Relaxed surfaces of WSi2 (C2/m)

Miller indices refer to the conventional cell with roughly a = 4.5 Å, b = 22.6 Å, c = 4.5 Å, beta = 120.1°. A slab's termination, or an adsorbate's site, needn't be the most stable one. Unless it was free, the lattice is the bulk crystal's, which may come from another functional.

A (010) slab (10 Si and 5 W atoms), relaxed in r2SCAN:
15
Lattice="4.5271 0 0 2.2462 3.9331 0 0 0 23.7989" pbc="T T F"
Si 2.299 1.335 7.327
Si 4.475 2.598 7.327
W 0 0 7.478
Si 1.12 0.65 9.611
Si 5.653 3.283 9.611
W 3.387 1.967 9.659
W 0 0 11.899
Si 2.256 1.31 11.899
Si 4.517 2.623 11.899
W 3.387 1.967 14.14
Si 1.12 0.65 14.188
Si 5.653 3.283 14.188
W 0 0 16.321
Si 2.299 1.335 16.472
Si 4.475 2.598 16.472

A (11-2) slab (50 Si and 25 W atoms), relaxed in r2SCAN:
75
Lattice="7.8324 0 0 1.9587 11.342 0 0 0 24.7259" pbc="T T F"
Si 4.425 6.533 7.278
Si 7.232 6.475 7.278
W 1.948 6.404 7.495
Si 3.192 8.671 7.597
Si 8.513 8.652 7.631
W 5.867 8.574 7.764
Si 4.628 10.9 7.822
Si 7.139 10.891 7.818
Si 1.251 1.823 8.003
Si 6.587 1.825 8.03
W 1.964 10.895 7.988
Si 2.544 3.988 8.096
Si 5.288 3.993 8.115
W 3.948 1.844 8.19
W 7.85 4.127 8.321
Si 3.263 6.132 9.546
W 5.86 6.13 9.578
Si 8.474 6.175 9.672
W 1.957 8.394 9.933
Si 4.56 8.392 9.875
Si 7.168 8.396 9.874
Si 3.262 10.668 10.094
W 5.885 10.658 10.145
Si 8.501 10.666 10.097
Si 2.63 1.592 10.302
Si 5.226 1.588 10.304
W 7.848 1.598 10.355
Si 1.343 3.843 10.447
Si 6.527 3.817 10.53
W 3.933 3.865 10.533
W 1.945 5.907 11.91
Si 7.189 5.916 11.857
Si 4.527 5.916 11.971
W 5.861 8.133 12.142
Si 3.247 8.163 12.147
Si 8.477 8.162 12.15
W 1.954 10.431 12.363
Si 4.567 10.428 12.359
Si 7.173 10.433 12.367
Si 1.304 1.357 12.576
W 3.921 1.387 12.584
Si 6.534 1.357 12.579
Si 5.254 3.604 12.755
W 7.837 3.612 12.816
Si 2.592 3.604 12.869
Si 3.254 5.703 14.195
W 5.848 5.654 14.193
Si 8.438 5.676 14.279
W 1.933 7.921 14.371
Si 4.556 7.932 14.421
Si 7.152 7.927 14.424
Si 3.239 10.196 14.629
W 5.855 10.203 14.581
Si 8.478 10.193 14.632
W 7.825 1.125 14.793
Si 2.614 1.123 14.852
Si 5.221 1.127 14.851
Si 1.307 3.344 15.053
W 3.921 3.39 15.148
Si 6.519 3.388 15.179
W 1.931 5.393 16.405
W 5.833 7.675 16.536
Si 4.494 5.526 16.61
Si 7.238 5.531 16.63
Si 3.194 7.694 16.695
Si 8.53 7.697 16.723
W 1.943 9.967 16.738
Si 4.601 9.97 16.908
Si 7.112 9.961 16.904
W 3.914 0.945 16.961
Si 6.59 0.849 17.129
Si 1.268 0.868 17.095
W 7.833 3.115 17.231
Si 2.549 3.044 17.448
Si 5.357 2.986 17.448

A (15-1) slab (40 Si and 20 W atoms), relaxed in r2SCAN:
60
Lattice="4.5271 0 0 1.0883 14.9676 0 0 0 25.6421" pbc="T T F"
Si 3.423 9.059 7.419
Si 4.576 12.093 7.395
Si 2.377 0.035 7.5
Si 1.25 2.993 7.519
Si 4.619 5.972 7.532
W 1.15 8.167 8.403
W 2.306 11.136 8.358
W 3.476 2.149 8.509
W 2.32 5.192 8.52
W 1.187 14.12 8.469
Si 3.426 7.329 9.198
Si 4.568 10.332 9.154
Si 3.418 13.225 9.302
Si 1.184 1.255 9.362
Si 4.558 4.247 9.369
Si 2.323 9.341 10.295
Si 1.169 12.359 10.304
Si 3.459 0.38 10.358
Si 2.311 3.369 10.383
Si 1.167 6.321 10.398
W 4.574 8.423 11.235
W 3.446 11.418 11.288
W 4.576 2.531 11.444
W 3.434 5.514 11.387
W 2.284 14.468 11.394
Si 2.312 7.627 12.224
Si 1.166 4.652 12.299
Si 1.168 10.567 12.269
Si 4.54 13.581 12.335
Si 2.304 1.617 12.376
Si 4.588 6.662 13.343
Si 3.451 9.697 13.266
Si 2.303 12.7 13.307
Si 0.06 0.747 13.373
Si 3.443 3.687 13.418
W 1.179 8.784 14.198
W 4.559 11.814 14.248
W 2.32 5.801 14.255
W 1.181 2.891 14.407
W 3.397 14.864 14.354
Si 4.588 4.994 15.244
Si 3.431 1.973 15.347
Si 3.443 7.945 15.259
Si 2.296 10.934 15.284
Si 1.147 13.923 15.338
Si 1.197 7.067 16.273
Si 4.57 10.059 16.28
Si 3.425 13.057 16.34
Si 2.328 3.985 16.445
Si 1.187 0.982 16.488
W 3.434 6.122 17.122
W 2.279 9.165 17.134
W 4.604 3.147 17.239
W 1.129 12.161 17.174
W 3.448 0.178 17.284
Si 1.135 5.342 18.111
Si 4.505 8.321 18.123
Si 3.378 11.279 18.143
Si 2.332 2.256 18.223
Si 2.267 14.189 18.247

A (041) slab (40 Si and 20 W atoms), relaxed in r2SCAN:
60
Lattice="4.5293 0 0 -2.2256 13.7538 0 0 0 27.8528" pbc="T T F"
Si 2.267 12.094 7.376
Si 1.199 0.758 7.768
Si 2.375 3.689 8.11
Si -1.03 6.659 8.431
W 0.014 12.182 8.476
Si 0.187 9.61 8.649
W 3.429 1.434 8.865
W 0.073 4.441 9.171
W 1.232 7.448 9.483
Si 2.344 13.017 9.578
Si 1.16 2.234 9.821
W 2.377 10.439 9.751
Si 2.314 5.224 10.128
Si -1.053 8.232 10.424
Si 0.015 13.735 10.546
Si 0.132 11.158 10.799
Si 3.437 2.982 10.898
Si 0.059 5.977 11.213
Si 1.219 8.946 11.531
W 0.038 0.733 11.705
Si 2.316 11.9 11.844
W 1.177 3.712 12.036
W 2.323 6.724 12.337
W -1.049 9.738 12.634
Si 2.339 1.525 12.766
W 0.088 12.711 12.926
Si 3.437 4.502 13.072
Si 0.053 7.491 13.387
Si 1.212 10.473 13.711
Si 0.005 2.263 13.806
Si -2.133 13.468 14.047
Si 1.189 5.258 14.142
Si 2.349 8.241 14.465
Si -1.036 11.229 14.781
W 2.313 3.02 14.926
Si 2.287 0.453 15.087
W 3.45 5.993 15.219
W 0.079 9.007 15.516
W 1.224 12.019 15.817
Si 0.085 3.831 16.009
W 0.059 1.245 16.148
Si 1.182 6.785 16.322
Si 2.342 9.754 16.64
Si -1.036 12.749 16.954
Si 2.269 4.573 17.053
Si 2.386 1.996 17.307
Si -1.075 7.5 17.429
Si 0.087 10.507 17.725
Si 1.242 13.497 18.032
W 0.024 5.292 18.102
Si 0.057 2.714 18.274
W 1.169 8.284 18.37
W 2.328 11.29 18.682
W 1.198 0.544 18.988
Si 2.214 6.121 19.204
W 2.387 3.549 19.377
Si -1.098 9.072 19.421
Si 0.026 12.042 19.743
Si 3.428 1.219 20.085
Si 0.134 3.637 20.477
